Relaxed structures from a DFT study of Te on P's site at the coherent twin boundary on (111) in BP (F-43m); a rotation twin

They can include metastable forms, forms that only their symmetry keeps from distorting, and reference structures, such as a clean host or a free molecule. Many lattices were held, and may come from another functional. Learned potentials proposed many of the starting structures, and made any amorphous part.

A periodic cell with the fault and a point defect at one site (168 B, 167 P and 1 Te atoms, charge +1), relaxed in r2SCAN:
336
Lattice="9.6139 -5.5506 0 0 11.1011 0 0 0 36.678" pbc="T T T"
P 4.807 -2.776 1.929
P 8.01 -2.775 1.929
P 3.204 -0.029 1.887
P 6.414 -0.002 1.928
P 9.613 0.002 1.929
P 1.576 2.79 1.888
P 4.832 2.791 1.888
P 8.013 2.776 1.929
P 9.608 5.548 1.928
P 3.204 5.557 1.928
P 6.409 5.552 1.929
P 1.601 8.325 1.929
B 3.204 1.851 2.376
B 6.409 -3.7 2.591
B 9.611 -3.706 2.587
B 4.813 -0.924 2.587
B 8.015 -0.927 2.591
B 6.412 1.845 2.587
B 1.606 4.632 2.587
B 4.802 4.632 2.587
B 8.007 4.624 2.591
B 0 7.401 2.591
B 3.204 7.406 2.591
B 1.595 10.177 2.587
P 6.409 -3.7 4.556
P 9.563 -3.703 4.557
P 4.834 -0.967 4.557
P 8.017 -0.928 4.555
P 6.459 1.848 4.557
Te 3.205 1.851 4.554
P 8.005 4.623 4.555
P 1.579 4.671 4.557
P 4.829 4.671 4.557
P -0.001 7.401 4.557
P 3.204 7.408 4.555
P 1.574 10.134 4.557
B 6.431 -1.869 5.22
B 3.204 -1.848 5.222
B 8.039 0.917 5.22
B 0.001 3.7 5.222
B 6.407 3.7 5.222
B 9.592 3.681 5.22
B 1.596 6.504 5.22
B 4.813 6.505 5.22
B 7.984 6.468 5.22
B 1.431 0.827 5.286
B 4.979 0.826 5.286
B 3.204 3.899 5.286
P 6.414 -1.855 7.185
P 9.611 -1.848 7.184
P 1.575 0.91 7.221
P 4.834 0.91 7.221
P 8.018 0.923 7.185
P 3.204 3.732 7.221
P 6.412 3.703 7.184
P 9.608 3.696 7.185
P 1.6 6.483 7.185
P 4.808 6.483 7.185
P 8.004 6.474 7.185
P 3.204 9.248 7.184
B 4.809 -2.772 7.841
B 8.012 -2.779 7.841
B 3.204 -0.006 7.837
B 1.597 2.779 7.837
B 4.812 2.779 7.837
B 8.011 2.772 7.841
B 0.004 5.552 7.841
B 6.405 5.553 7.841
B 1.599 8.329 7.841
B 6.43 -0.011 7.861
B 9.593 5.539 7.861
B 3.204 5.574 7.861
P 4.808 -2.774 9.827
P 8.012 -2.777 9.827
P 3.205 -0.001 9.827
P 6.418 -0.005 9.838
P 1.601 2.776 9.827
P 4.809 2.776 9.827
P 8.011 2.774 9.827
P 9.605 5.546 9.838
P 0.002 5.551 9.827
P 3.205 5.561 9.838
P 6.407 5.552 9.827
P 1.601 8.327 9.827
B 3.205 -1.851 10.482
B 6.411 -1.853 10.488
B 1.6 0.924 10.482
B 4.809 0.924 10.481
B 8.015 0.926 10.488
B -0.001 3.701 10.483
B 3.205 3.703 10.481
B 6.41 3.701 10.483
B 9.612 3.698 10.488
B 1.6 6.479 10.488
B 4.808 6.479 10.488
B 8.008 6.476 10.488
P 8.01 -4.625 12.446
P 6.41 -1.851 12.446
P 3.205 -1.85 12.442
P 1.602 0.925 12.442
P 4.807 0.925 12.442
P 8.013 0.926 12.446
P 0 3.701 12.442
P 3.205 3.701 12.442
P 6.409 3.701 12.442
P 1.601 6.477 12.446
P 4.808 6.478 12.446
P -0.001 9.25 12.446
B 6.409 -3.7 13.098
B 1.602 -0.925 13.093
B 4.807 -0.925 13.093
B 8.012 -0.925 13.094
B 0 1.851 13.093
B 3.205 1.851 13.092
B 6.409 1.851 13.093
B 1.602 4.626 13.093
B 4.807 4.626 13.093
B 8.011 4.626 13.094
B 0 7.401 13.098
B 3.204 7.402 13.094
P 6.409 -3.7 15.057
P 1.602 -0.925 15.055
P 4.807 -0.925 15.055
P 8.012 -0.925 15.056
P 0 1.85 15.055
P 3.205 1.851 15.054
P 6.409 1.851 15.055
P 1.603 4.626 15.055
P 4.807 4.626 15.055
P 8.011 4.625 15.056
P 0 7.401 15.057
P 3.205 7.402 15.056
B 4.807 -2.775 15.707
B 8.012 -2.775 15.707
B 0 0 15.706
B 3.205 0 15.706
B 6.409 0 15.706
B 1.602 2.776 15.706
B 4.807 2.776 15.706
B 8.011 2.775 15.707
B 0 5.551 15.707
B 3.205 5.551 15.706
B 6.409 5.551 15.707
B 1.602 8.326 15.707
P 4.807 -2.775 17.668
P 8.012 -2.775 17.668
P 0 0 17.667
P 3.205 0 17.667
P 6.409 0 17.667
P 1.602 2.776 17.667
P 4.807 2.776 17.667
P 8.011 2.775 17.668
P 0 5.551 17.668
P 3.205 5.551 17.667
P 6.409 5.551 17.668
P 1.602 8.327 17.668
B 8.011 -4.625 18.319
B 3.205 -1.85 18.319
B 6.409 -1.85 18.319
B 1.602 0.925 18.318
B 4.807 0.925 18.319
B 8.012 0.925 18.319
B 0 3.701 18.319
B 3.205 3.701 18.319
B 6.409 3.7 18.319
B 1.602 6.476 18.319
B 4.807 6.476 18.319
B 0 9.251 18.319
P 8.012 -4.625 20.28
P 3.205 -1.85 20.28
P 6.409 -1.85 20.28
P 1.602 0.926 20.28
P 4.807 0.926 20.28
P 8.011 0.925 20.28
P 0 3.701 20.28
P 3.205 3.701 20.28
P 6.409 3.701 20.28
P 1.602 6.476 20.28
P 4.807 6.476 20.28
P 0 9.251 20.28
B 6.409 -3.7 20.932
B 1.602 -0.925 20.932
B 4.807 -0.925 20.932
B 8.012 -0.925 20.932
B 0 1.85 20.932
B 3.205 1.851 20.931
B 6.409 1.85 20.932
B 1.602 4.626 20.932
B 4.807 4.626 20.932
B 8.011 4.626 20.932
B 0 7.401 20.932
B 3.205 7.401 20.932
P 6.409 -3.7 22.892
P 1.602 -0.925 22.892
P 4.807 -0.925 22.892
P 8.011 -0.925 22.893
P 0 1.851 22.892
P 3.205 1.851 22.892
P 6.409 1.851 22.892
P 1.602 4.626 22.892
P 4.807 4.626 22.892
P 8.012 4.626 22.892
P 0 7.401 22.892
P 3.205 7.401 22.892
B 4.807 -2.775 23.544
B 8.012 -2.775 23.544
B 0 0 23.544
B 3.204 0 23.544
B 6.409 0 23.544
B 1.602 2.776 23.545
B 4.807 2.776 23.545
B 8.011 2.776 23.544
B 0 5.551 23.544
B 3.204 5.551 23.544
B 6.409 5.551 23.544
B 1.602 8.326 23.544
P 4.807 -2.775 25.504
P 8.011 -2.775 25.504
P 0 0.001 25.504
P 3.205 0.001 25.504
P 6.409 0.001 25.504
P 1.602 2.776 25.504
P 4.807 2.776 25.504
P 8.012 2.776 25.504
P 0 5.551 25.504
P 3.205 5.551 25.504
P 6.409 5.551 25.504
P 1.602 8.326 25.504
B 8.012 -4.625 26.158
B 3.204 -1.85 26.158
B 6.409 -1.85 26.158
B 1.602 0.926 26.158
B 4.807 0.926 26.158
B 8.011 0.926 26.158
B 0 3.701 26.158
B 3.204 3.701 26.158
B 6.409 3.701 26.158
B 1.602 6.476 26.158
B 4.807 6.476 26.158
B 0 9.251 26.158
P 8.011 -4.625 28.141
P 3.204 -1.85 28.142
P 6.409 -1.85 28.141
P 1.602 0.926 28.141
P 4.806 0.926 28.141
P 8.011 0.926 28.141
P 0 3.701 28.142
P 3.204 3.701 28.141
P 6.409 3.701 28.142
P 1.602 6.476 28.141
P 4.807 6.476 28.141
P 0 9.251 28.141
B 4.807 -2.775 28.8
B 8.011 -2.775 28.799
B 0 0.001 28.799
B 3.204 0 28.8
B 6.409 0.001 28.799
B 1.602 2.776 28.8
B 4.807 2.776 28.8
B 8.012 2.776 28.8
B -0.001 5.551 28.799
B 3.204 5.551 28.799
B 6.409 5.551 28.799
B 1.602 8.326 28.799
P 4.806 -2.775 30.757
P 8.01 -2.774 30.757
P 0 0.001 30.756
P 3.204 0 30.757
P 6.408 0.001 30.756
P 9.613 0.001 30.757
P 1.601 2.776 30.757
P 4.807 2.776 30.757
P 8.012 2.776 30.757
P 3.204 5.551 30.756
P 6.409 5.551 30.757
P 1.602 8.326 30.757
B 6.409 -3.7 31.411
B 9.613 -3.7 31.409
B 1.602 -0.925 31.409
B 4.807 -0.925 31.409
B 8.01 -0.924 31.409
B 3.204 1.851 31.41
B 6.409 1.851 31.409
B 1.601 4.627 31.409
B 4.807 4.627 31.409
B 8.013 4.627 31.409
B 0 7.401 31.411
B 3.204 7.4 31.409
P 6.409 -3.7 33.372
P 9.612 -3.699 33.369
P 4.807 -0.926 33.369
P 8.008 -0.923 33.368
P 3.204 1.851 33.37
P 6.41 1.852 33.369
P 1.6 4.627 33.369
P 4.808 4.627 33.369
P 8.014 4.628 33.368
P -0.001 7.401 33.372
P 3.204 7.398 33.368
P 1.602 10.175 33.369
B 8.011 -4.625 34.026
B 6.409 -1.85 34.026
B 9.609 -1.847 34.018
B 1.6 0.925 34.021
B 4.808 0.925 34.021
B 8.011 0.926 34.026
B 3.204 3.703 34.021
B 6.413 3.704 34.018
B 1.602 6.476 34.026
B 4.807 6.476 34.026
B 3.204 9.246 34.018
B 0 9.251 34.026
P 8.011 -4.624 35.988
P 6.408 -1.85 35.988
P 9.605 -1.845 35.974
P 1.598 0.923 35.98
P 4.81 0.923 35.98
P 8.012 0.926 35.988
P 3.204 3.705 35.98
P 6.417 3.706 35.974
P 1.601 6.476 35.988
P 4.807 6.476 35.988
P 3.204 9.241 35.974
P 0 9.251 35.988
B 4.807 -2.775 36.643
B 8.011 -2.775 36.643
B 3.204 -0.014 36.615
B 6.411 0 36.643
B 1.589 2.783 36.616
B 4.819 2.783 36.616
B 8.012 2.776 36.643
B -0.001 5.551 36.643
B 3.204 5.553 36.643
B 6.409 5.552 36.643
B 9.612 5.55 36.643
B 1.602 8.326 36.643

A periodic cell with the fault and a point defect at one site (168 B, 167 P and 1 Te atoms, charge +1), relaxed in r2SCAN:
336
Lattice="9.6139 -5.5506 0 0 11.1011 0 0 0 36.678" pbc="T T T"
P 4.812 -2.778 1.939
P 7.989 -2.73 1.941
Te 0 0.001 1.939
P 3.254 -0.003 1.941
P 6.409 0 1.94
P 7.984 2.733 1.941
P 1.625 2.821 1.941
P 4.801 2.772 1.939
P 6.359 5.548 1.941
P 0 5.558 1.939
P 3.204 5.551 1.94
P 1.63 8.284 1.941
B 6.411 -3.701 2.606
B 4.834 -0.934 2.604
B 8.005 -0.897 2.604
B 3.203 1.849 2.606
B 6.388 1.831 2.604
B 4.779 4.617 2.604
B 1.608 4.654 2.604
B 0 7.403 2.606
B 3.226 7.382 2.604
B 1.774 -1.024 2.67
B 0 2.049 2.67
B 7.84 4.527 2.67
P 6.406 -3.698 4.569
P 1.63 -0.941 4.607
P 4.813 -0.926 4.571
P 8.009 -0.918 4.571
P 6.404 1.846 4.571
P 0 1.882 4.607
P 3.208 1.853 4.569
P 1.604 4.632 4.571
P 4.8 4.624 4.571
P 7.984 4.61 4.607
P 0 7.397 4.569
P 3.209 7.396 4.571
B 8.006 -4.622 5.223
B 3.225 -1.862 5.246
B 6.412 -1.849 5.226
B 1.608 0.929 5.223
B 4.806 0.922 5.226
B 8.009 0.928 5.226
B 0 3.724 5.246
B 3.201 3.702 5.226
B 6.389 3.689 5.246
B 1.604 6.478 5.226
B 4.808 6.473 5.226
B 0 9.245 5.223
P 8.011 -4.624 7.188
P 3.214 -1.855 7.199
P 6.41 -1.85 7.188
P 1.603 0.926 7.188
P 4.806 0.925 7.188
P 8.01 0.927 7.188
P 0 3.712 7.199
P 3.203 3.701 7.188
P 6.4 3.696 7.199
P 1.603 6.477 7.188
P 4.807 6.475 7.188
P 0 9.25 7.188
B 4.813 -2.778 7.847
B 8.012 -2.773 7.841
B 0 0.001 7.838
B 3.206 -0.001 7.841
B 6.409 0.001 7.841
B 1.601 2.778 7.841
B 4.801 2.773 7.847
B 8.009 2.776 7.841
B 6.408 5.55 7.841
B 0 5.558 7.847
B 3.204 5.551 7.841
B 1.605 8.326 7.841
P 4.809 -2.776 9.829
P 8.012 -2.774 9.827
P 0 0.001 9.825
P 3.205 0.001 9.826
P 6.409 0.001 9.826
P 1.602 2.776 9.826
P 4.805 2.775 9.829
P 8.011 2.776 9.826
P 0 5.554 9.829
P 3.205 5.551 9.826
P 6.409 5.551 9.826
P 1.603 8.327 9.827
B 8.012 -4.625 10.481
B 3.205 -1.85 10.482
B 6.41 -1.849 10.483
B 1.602 0.926 10.481
B 4.807 0.925 10.483
B 8.011 0.927 10.483
B 0 3.702 10.482
B 3.204 3.701 10.483
B 6.408 3.701 10.482
B 1.603 6.477 10.483
B 4.807 6.476 10.483
B 0 9.252 10.481
P 8.012 -4.624 12.441
P 3.205 -1.849 12.441
P 6.41 -1.849 12.442
P 1.602 0.926 12.441
P 4.807 0.926 12.442
P 8.011 0.927 12.441
P 0 3.702 12.441
P 3.204 3.702 12.442
P 6.409 3.701 12.441
P 1.603 6.477 12.441
P 4.807 6.476 12.442
P 0 9.252 12.441
B 6.409 -3.699 13.091
B 1.602 -0.924 13.091
B 4.807 -0.924 13.092
B 8.012 -0.924 13.092
B 0 1.851 13.091
B 3.204 1.851 13.091
B 6.409 1.851 13.092
B 1.602 4.627 13.092
B 4.807 4.626 13.092
B 8.011 4.626 13.091
B 0 7.402 13.091
B 3.205 7.402 13.092
P 6.41 -3.7 15.053
P 1.602 -0.924 15.052
P 4.807 -0.924 15.053
P 8.011 -0.924 15.053
P 0 1.851 15.052
P 3.204 1.851 15.053
P 6.409 1.851 15.052
P 1.602 4.627 15.053
P 4.807 4.626 15.053
P 8.012 4.627 15.052
P 0 7.402 15.052
P 3.205 7.402 15.053
B 4.807 -2.774 15.703
B 8.012 -2.774 15.703
B 0 0.001 15.704
B 3.205 0.001 15.703
B 6.409 0.001 15.704
B 1.602 2.777 15.704
B 4.807 2.776 15.704
B 8.011 2.776 15.703
B 0 5.552 15.704
B 3.204 5.552 15.704
B 6.409 5.551 15.704
B 1.602 8.327 15.703
P 4.807 -2.775 17.664
P 8.012 -2.774 17.664
P 0 0.001 17.664
P 3.204 0.001 17.664
P 6.409 0.001 17.665
P 1.602 2.776 17.664
P 4.807 2.776 17.664
P 8.011 2.776 17.664
P 0 5.552 17.664
P 3.205 5.552 17.665
P 6.41 5.551 17.664
P 1.602 8.327 17.664
B 8.011 -4.624 18.316
B 3.205 -1.849 18.316
B 6.409 -1.849 18.315
B 1.602 0.926 18.316
B 4.806 0.926 18.316
B 8.011 0.926 18.316
B 0 3.702 18.316
B 3.204 3.701 18.316
B 6.409 3.701 18.316
B 1.602 6.477 18.316
B 4.807 6.476 18.316
B 0 9.252 18.315
P 8.012 -4.625 20.276
P 6.409 -1.85 20.276
P 3.205 -1.85 20.276
P 1.602 0.925 20.276
P 4.807 0.926 20.276
P 8.011 0.926 20.276
P 0 3.701 20.276
P 3.204 3.701 20.276
P 6.409 3.701 20.276
P 1.602 6.476 20.276
P 4.807 6.476 20.276
P 0 9.251 20.276
B 6.409 -3.7 20.928
B 1.602 -0.925 20.928
B 4.807 -0.925 20.928
B 8.011 -0.924 20.928
B 0 1.851 20.928
B 3.204 1.851 20.928
B 6.409 1.851 20.928
B 1.602 4.626 20.928
B 4.807 4.626 20.928
B 8.012 4.626 20.928
B 0 7.401 20.928
B 3.205 7.401 20.928
P 6.409 -3.7 22.888
P 1.602 -0.925 22.888
P 4.807 -0.925 22.888
P 8.011 -0.925 22.888
P 0 1.85 22.888
P 3.205 1.85 22.888
P 6.409 1.85 22.888
P 1.602 4.626 22.888
P 4.807 4.626 22.888
P 8.012 4.626 22.888
P 0 7.401 22.888
P 3.205 7.401 22.888
B 4.807 -2.775 23.54
B 8.011 -2.775 23.54
B 0 0 23.54
B 3.204 0 23.54
B 6.409 0 23.54
B 1.602 2.776 23.54
B 4.807 2.776 23.54
B 8.011 2.776 23.54
B 0 5.551 23.54
B 3.204 5.551 23.54
B 6.409 5.551 23.54
B 1.602 8.326 23.54
P 4.807 -2.775 25.499
P 8.011 -2.775 25.499
P 0 0 25.499
P 3.205 0 25.499
P 6.409 0 25.499
P 1.602 2.775 25.499
P 4.807 2.776 25.499
P 8.012 2.775 25.499
P 0 5.55 25.499
P 3.205 5.551 25.499
P 6.409 5.551 25.499
P 1.602 8.326 25.499
B 8.011 -4.625 26.153
B 3.204 -1.85 26.153
B 6.409 -1.85 26.153
B 1.602 0.925 26.153
B 4.807 0.925 26.153
B 8.011 0.925 26.153
B 0 3.7 26.153
B 3.205 3.701 26.153
B 6.409 3.701 26.153
B 1.602 6.476 26.153
B 4.807 6.476 26.153
B 0 9.251 26.153
P 8.011 -4.625 28.137
P 3.204 -1.85 28.136
P 6.408 -1.85 28.137
P 1.602 0.925 28.137
P 4.807 0.926 28.137
P 8.011 0.924 28.137
P 0 3.7 28.136
P 3.205 3.701 28.137
P 6.41 3.701 28.136
P 1.602 6.475 28.137
P 4.806 6.476 28.137
P 0 9.251 28.137
B 4.805 -2.774 28.794
B 8.011 -2.775 28.795
B 0 0 28.796
B 3.205 0 28.795
B 6.409 0 28.796
B 1.603 2.776 28.795
B 4.808 2.776 28.794
B 8.011 2.775 28.795
B 0 5.549 28.794
B 3.204 5.551 28.796
B 6.408 5.551 28.795
B 1.602 8.325 28.795
P 4.804 -2.774 30.75
P 8.01 -2.774 30.752
P 0 0 30.753
P 3.206 0.001 30.752
P 6.409 0 30.754
P 1.603 2.776 30.752
P 4.809 2.777 30.75
P 8.011 2.774 30.752
P 0 5.548 30.75
P 3.204 5.55 30.754
P 6.407 5.551 30.752
P 1.602 8.324 30.752
B 6.405 -3.698 31.401
B 1.604 -0.926 31.404
B 4.807 -0.925 31.408
B 8.011 -0.925 31.408
B 0 1.852 31.404
B 3.209 1.853 31.401
B 6.409 1.85 31.408
B 1.602 4.625 31.408
B 4.807 4.626 31.408
B 8.01 4.625 31.404
B 0 7.396 31.4
B 3.204 7.401 31.408
P 6.4 -3.695 33.357
P 1.606 -0.927 33.362
P 4.807 -0.925 33.37
P 8.01 -0.925 33.37
P 6.409 1.85 33.37
P 0 1.855 33.362
P 3.213 1.855 33.357
P 1.603 4.626 33.37
P 4.806 4.626 33.37
P 8.007 4.623 33.362
P 0 7.391 33.357
P 3.204 7.4 33.37
B 7.999 -4.618 33.998
B 3.206 -1.851 34.026
B 6.409 -1.85 34.026
B 1.615 0.932 33.998
B 4.807 0.925 34.026
B 8.011 0.925 34.026
B 0 3.703 34.026
B 3.205 3.701 34.026
B 6.407 3.7 34.026
B 1.602 6.476 34.026
B 4.806 6.476 34.026
B 0 9.237 33.998
P 7.986 -4.611 35.948
P 1.627 0.94 35.948
P 0 9.222 35.948
P 3.209 -1.853 35.989
P 6.408 -1.849 35.99
P 4.808 0.925 35.99
P 8.01 0.924 35.99
P 0 3.706 35.989
P 3.205 3.702 35.99
P 6.404 3.698 35.989
P 1.603 6.475 35.99
P 4.805 6.476 35.99
B 0 0 36.438
B 8.015 -2.77 36.648
B 3.207 -0.006 36.649
B 1.598 2.781 36.649
B 8.005 2.776 36.648
B 6.406 5.545 36.648
B 1.609 8.327 36.648
B 4.81 -2.777 36.652
B 6.409 0 36.652
B 4.803 2.773 36.653
B 0 5.555 36.652
B 3.204 5.551 36.652

A periodic cell with the fault and a point defect at one site (168 B, 167 P and 1 Te atoms, charge +1), relaxed in r2SCAN:
336
Lattice="9.6139 -5.5506 0 0 11.1011 0 0 0 36.678" pbc="T T T"
P 8.01 -2.776 1.933
P 3.203 -0.001 1.933
P 6.408 -0.001 1.933
P 9.613 -0.001 1.933
P 1.601 2.775 1.933
P 4.806 2.775 1.933
P 8.011 2.775 1.933
P 3.203 5.55 1.933
P 9.613 5.55 1.934
P 6.408 5.55 1.933
P 1.601 8.325 1.933
P 4.806 8.325 1.933
B 6.408 -3.701 2.586
B 9.613 -3.701 2.586
B 4.806 -0.926 2.585
B 8.01 -0.926 2.585
B 3.204 1.85 2.586
B 6.408 1.85 2.585
B 9.613 1.85 2.586
B 1.601 4.625 2.585
B 4.806 4.625 2.585
B 8.01 4.625 2.586
B 3.203 7.4 2.585
B 1.601 10.176 2.586
P 9.612 -3.701 4.546
P 4.805 -0.926 4.545
P 8.01 -0.926 4.545
P 3.203 1.849 4.546
P 6.407 1.85 4.545
P 9.612 1.849 4.546
P 1.6 4.625 4.545
P 4.805 4.625 4.545
P 8.01 4.625 4.546
P 3.203 7.4 4.545
P 6.407 7.4 4.546
P 1.601 10.175 4.546
B 6.408 -1.85 5.198
B 9.612 -1.851 5.199
B 1.6 0.924 5.199
B 4.805 0.924 5.198
B 8.009 0.925 5.198
B 3.203 3.7 5.198
B 6.407 3.7 5.199
B 9.612 3.7 5.199
B 1.601 6.475 5.198
B 4.805 6.475 5.198
B 8.01 6.475 5.199
B 3.203 9.25 5.198
P 6.407 -1.851 7.157
P 9.612 -1.85 7.158
P 1.601 0.924 7.158
P 4.805 0.924 7.157
P 8.009 0.924 7.157
P 3.202 3.7 7.157
P 6.407 3.699 7.158
P 9.612 3.699 7.158
P 1.601 6.475 7.157
P 4.805 6.475 7.157
P 8.009 6.475 7.158
P 3.203 9.25 7.158
B 8.009 -2.775 7.812
B 3.203 -0.001 7.812
B 6.407 -0.001 7.813
B 9.612 0.001 7.811
B 1.601 2.775 7.812
B 4.804 2.774 7.811
B 8.009 2.774 7.812
B 3.203 5.55 7.813
B 6.407 5.55 7.812
B 9.612 5.55 7.812
B 1.601 8.325 7.812
B 4.806 8.324 7.811
P 9.613 -5.551 9.796
P 4.808 -2.777 9.794
P 8.01 -2.774 9.795
P 3.205 -0.001 9.795
P 6.408 0 9.797
P 9.613 0.003 9.794
P 1.601 2.777 9.795
P 4.803 2.773 9.794
P 8.009 2.774 9.795
P 6.406 5.55 9.795
P 3.203 5.55 9.797
P 1.602 8.324 9.795
B 3.208 -1.853 10.449
B 9.613 -1.845 10.449
B 6.404 3.698 10.449
B 8.009 -4.625 10.452
B 6.408 -1.85 10.457
B 1.603 0.926 10.452
B 4.806 0.925 10.457
B 8.01 0.925 10.457
B 3.203 3.7 10.457
B 9.613 3.698 10.453
B 1.601 6.475 10.457
B 4.805 6.475 10.457
P 8.007 -4.623 12.408
P 3.213 -1.855 12.402
P 6.409 -1.849 12.416
P 1.606 0.928 12.408
P 4.807 0.924 12.416
P 8.01 0.925 12.416
P -0.001 3.711 12.402
P 3.204 3.701 12.416
P 6.4 3.695 12.402
P 1.603 6.476 12.416
P 4.806 6.475 12.416
P -0.001 9.246 12.408
B 1.614 -0.932 13.044
B -0.001 1.865 13.044
B 7.998 4.618 13.044
B 6.407 -3.699 13.071
B 4.807 -0.925 13.072
B 8.011 -0.925 13.072
B 6.408 1.85 13.072
B 3.206 1.851 13.072
B 1.602 4.626 13.072
B 4.806 4.625 13.072
B 0 7.399 13.072
B 3.204 7.401 13.072
P 6.404 -3.697 15.034
P 1.628 -0.939 14.994
P 4.808 -0.925 15.035
P 8.011 -0.923 15.035
P 6.408 1.849 15.035
P 0 1.88 14.993
P 3.21 1.853 15.034
P 1.603 4.627 15.035
P 4.805 4.626 15.035
P 7.986 4.611 14.994
P 0 7.395 15.034
P 3.205 7.4 15.035
B 0 0 15.483
B 4.803 -2.773 15.697
B 8.005 -2.776 15.693
B 3.207 0.006 15.694
B 6.409 0 15.697
B 1.609 2.775 15.693
B 4.811 2.778 15.697
B 8.016 2.77 15.693
B 0 5.547 15.697
B 3.205 5.551 15.697
B 6.406 5.557 15.693
B 1.599 8.321 15.694
P 4.802 -2.772 17.662
P 7.985 -2.733 17.664
Te 0.001 0 17.662
P 3.256 0.003 17.664
P 6.41 0 17.663
P 7.989 2.731 17.664
P 1.63 2.818 17.664
P 4.813 2.779 17.662
P 0.001 5.544 17.662
P 3.205 5.551 17.663
P 6.36 5.554 17.664
P 1.626 8.281 17.664
B 3.204 -1.849 18.329
B 6.389 -1.831 18.326
B 4.835 0.934 18.326
B 8.006 0.897 18.327
B 0.001 3.699 18.328
B 3.227 3.72 18.327
B 6.411 3.702 18.329
B 1.609 6.448 18.326
B 4.78 6.485 18.327
B 7.84 -4.526 18.393
B 1.775 1.025 18.393
B 0.001 9.052 18.393
P 7.985 -4.609 20.33
P 3.209 -1.852 20.292
P 6.406 -1.845 20.293
P 1.631 0.942 20.33
P 4.815 0.928 20.293
P 8.011 0.919 20.294
P 0.001 3.705 20.292
P 3.211 3.706 20.294
P 6.407 3.699 20.292
P 1.605 6.469 20.293
P 4.801 6.478 20.294
P 0.001 9.22 20.33
B 1.61 -0.928 20.945
B 4.807 -0.921 20.948
B 8.011 -0.927 20.948
B 6.414 1.85 20.948
B 0.001 1.857 20.944
B 1.606 4.623 20.948
B 4.809 4.629 20.948
B 8.007 4.623 20.945
B 3.203 7.4 20.948
B 6.39 -3.688 20.968
B 3.227 1.862 20.968
B 0.002 7.378 20.968
P 6.403 -3.694 22.922
P 1.605 -0.925 22.911
P 4.809 -0.923 22.911
P 8.013 -0.926 22.911
P 0.002 1.852 22.911
P 3.216 1.856 22.923
P 6.413 1.851 22.911
P 1.605 4.625 22.911
P 4.81 4.627 22.911
P 8.013 4.626 22.911
P 0.002 7.391 22.923
P 3.205 7.401 22.911
B 4.803 -2.771 23.569
B 8.012 -2.774 23.563
B 0.002 0 23.56
B 3.208 0.002 23.563
B 6.412 0.001 23.562
B 1.607 2.776 23.563
B 4.815 2.779 23.569
B 8.015 2.774 23.564
B 0.002 5.544 23.569
B 3.207 5.551 23.562
B 6.41 5.553 23.564
B 1.604 8.324 23.563
P 4.807 -2.773 25.527
P 8.015 -2.775 25.524
P 0.003 0.001 25.523
P 3.208 0.001 25.524
P 6.412 0.001 25.523
P 1.605 2.776 25.524
P 4.812 2.777 25.527
P 8.015 2.776 25.524
P 0.003 5.548 25.527
P 3.208 5.551 25.523
P 6.412 5.551 25.524
P 1.605 8.327 25.524
B 8.014 -4.625 26.175
B 3.206 -1.849 26.178
B 6.412 -1.849 26.176
B 1.605 0.926 26.176
B 4.81 0.926 26.176
B 8.014 0.925 26.176
B 0.003 3.7 26.178
B 3.208 3.701 26.176
B 6.413 3.702 26.178
B 1.605 6.476 26.176
B 4.809 6.477 26.176
B 0.003 9.251 26.175
P 8.015 -4.625 28.16
P 3.207 -1.85 28.162
P 6.412 -1.85 28.16
P 1.605 0.925 28.16
P 4.81 0.925 28.161
P 8.015 0.925 28.161
P 0.003 3.7 28.162
P 3.208 3.701 28.161
P 6.413 3.701 28.162
P 1.605 6.476 28.161
P 4.81 6.476 28.161
P 0.003 9.251 28.16
B 4.81 -2.775 28.817
B 8.015 -2.775 28.817
B 0.003 0 28.816
B 3.208 0 28.817
B 6.412 0 28.817
B 1.606 2.775 28.817
B 4.81 2.776 28.817
B 8.015 2.775 28.817
B 0.003 5.551 28.817
B 3.208 5.551 28.817
B 6.412 5.551 28.817
B 1.605 8.326 28.817
P 4.81 -2.775 30.775
P 8.014 -2.775 30.775
P 0.003 0 30.775
P 3.207 0 30.775
P 6.412 0 30.775
P 1.605 2.775 30.775
P 4.809 2.775 30.775
P 8.014 2.775 30.775
P 0.003 5.551 30.775
P 3.207 5.551 30.775
P 6.412 5.551 30.775
P 1.605 8.326 30.775
B 6.412 -3.7 31.426
B 1.605 -0.925 31.426
B 4.81 -0.925 31.426
B 8.014 -0.925 31.426
B 0.003 1.85 31.426
B 3.207 1.85 31.426
B 6.412 1.85 31.426
B 1.605 4.625 31.426
B 4.81 4.626 31.426
B 8.014 4.625 31.426
B 0.003 7.401 31.426
B 3.207 7.401 31.426
P 6.411 -3.701 33.387
P 1.604 -0.925 33.387
P 4.809 -0.925 33.387
P 8.013 -0.925 33.387
P 0.002 1.85 33.387
P 3.206 1.85 33.387
P 6.411 1.85 33.387
P 1.604 4.625 33.387
P 4.809 4.625 33.387
P 8.013 4.625 33.387
P 0.002 7.401 33.387
P 3.206 7.401 33.387
B 8.013 -4.626 34.038
B 3.206 -1.85 34.038
B 6.411 -1.85 34.038
B 1.604 0.925 34.038
B 4.809 0.925 34.038
B 8.013 0.925 34.038
B 0.002 3.7 34.038
B 3.206 3.7 34.038
B 6.411 3.7 34.038
B 1.604 6.475 34.038
B 4.808 6.476 34.038
B 0.001 9.251 34.038
P 8.012 -4.626 35.999
P 3.205 -1.85 35.999
P 6.41 -1.85 35.999
P 1.602 0.925 35.999
P 4.807 0.925 35.999
P 8.012 0.925 35.999
P 0 3.7 35.999
P 3.205 3.7 35.999
P 6.41 3.7 35.999
P 1.603 6.475 35.999
P 4.807 6.475 35.999
P 0 9.251 35.999
B 4.807 -2.775 36.65
B 8.012 -2.776 36.651
B 0 0 36.651
B 3.205 0 36.651
B 6.409 0 36.651
B 1.603 2.775 36.651
B 4.807 2.775 36.65
B 8.012 2.775 36.651
B 0 5.55 36.651
B 3.205 5.55 36.651
B 6.409 5.551 36.651
B 1.602 8.326 36.651
